Relaxed point defects in Sc4P3 (I-43d)

Each is one defect in a periodic cell, named by the atoms that it adds and removes. Nearby atoms may have rearranged, and its site needn't be the most stable one. Unless it was free, the lattice is the bulk crystal's, which may come from another functional.

One interstitial He atom (HeP24Sc32, net moment 6.8 μB), relaxed in r2SCAN with the lattice free:
57
Lattice="7.9456 7.9396 0.0324 7.978 0 7.9973 -15.956 -15.8791 -15.9947" pbc="T T T"
P -10.978 -11.908 -13.996
Sc -13.414 -13.367 -13.49
Sc -7.42 -8.478 -12.565
Sc -8.524 -11.375 -12.53
Sc -11.428 -11.375 -11.478
Sc -4.53 -8.478 -11.39
P -4.007 -5.95 -10.964
Sc -9.446 -14.43 -10.553
P -8.974 -11.908 -10.011
P -6.992 -7.95 -10.016
Sc -6.529 -10.461 -9.452
P -4.007 -9.929 -8.977
Sc -4.539 -7.409 -8.52
Sc -3.48 -4.503 -8.535
P -5.987 -12.939 -8.005
P -2.042 -6.944 -7.991
Sc -7.434 -7.409 -7.491
Sc 0.434 -7.346 -7.47
Sc -0.574 -4.495 -7.462
P -0.021 -1.989 -7.001
Sc -5.444 -10.461 -6.558
Sc -2.535 -9.385 -6.528
P -4.981 -7.95 -5.995
P -3.011 -3.977 -6.003
Sc -2.544 -6.497 -5.452
Sc -5.451 -5.436 -5.47
P -0.017 -5.963 -5.021
Sc 0.502 -0.539 -4.588
Sc -0.554 -3.448 -4.542
P -1.998 -8.925 -4.007
P 1.975 -2.992 -4.012
Sc -3.441 -3.448 -3.471
Sc 3.392 -0.538 -3.413
P 3.967 1.977 -2.96
Sc -1.451 -6.497 -2.561
Sc 1.455 -5.436 -2.543
P 0.882 -0.004 -2.108
P -0.985 -3.977 -2.01
Sc -1.46 -9.385 -1.486
Sc 1.431 -2.58 -1.516
Sc -1.442 -1.446 -1.476
P 3.974 -1.982 -1.018
Sc 3.516 0.593 -0.511
Sc 4.525 3.444 -0.519
P 1.991 -4.976 -0.008
He 1.991 -0.664 -0.008
P 5.992 0.995 0.01
Sc 7.431 3.437 0.554
P 7.954 5.957 1.034
Sc 2.551 -2.58 1.501
Sc 5.425 -1.446 1.46
P 3.101 -0.004 2.092
Sc 5.451 1.449 2.54
P 7.957 1.99 2.983
P 5.98 -1.038 3.991
P 9.953 4.948 4.029
Sc 9.419 2.512 5.477
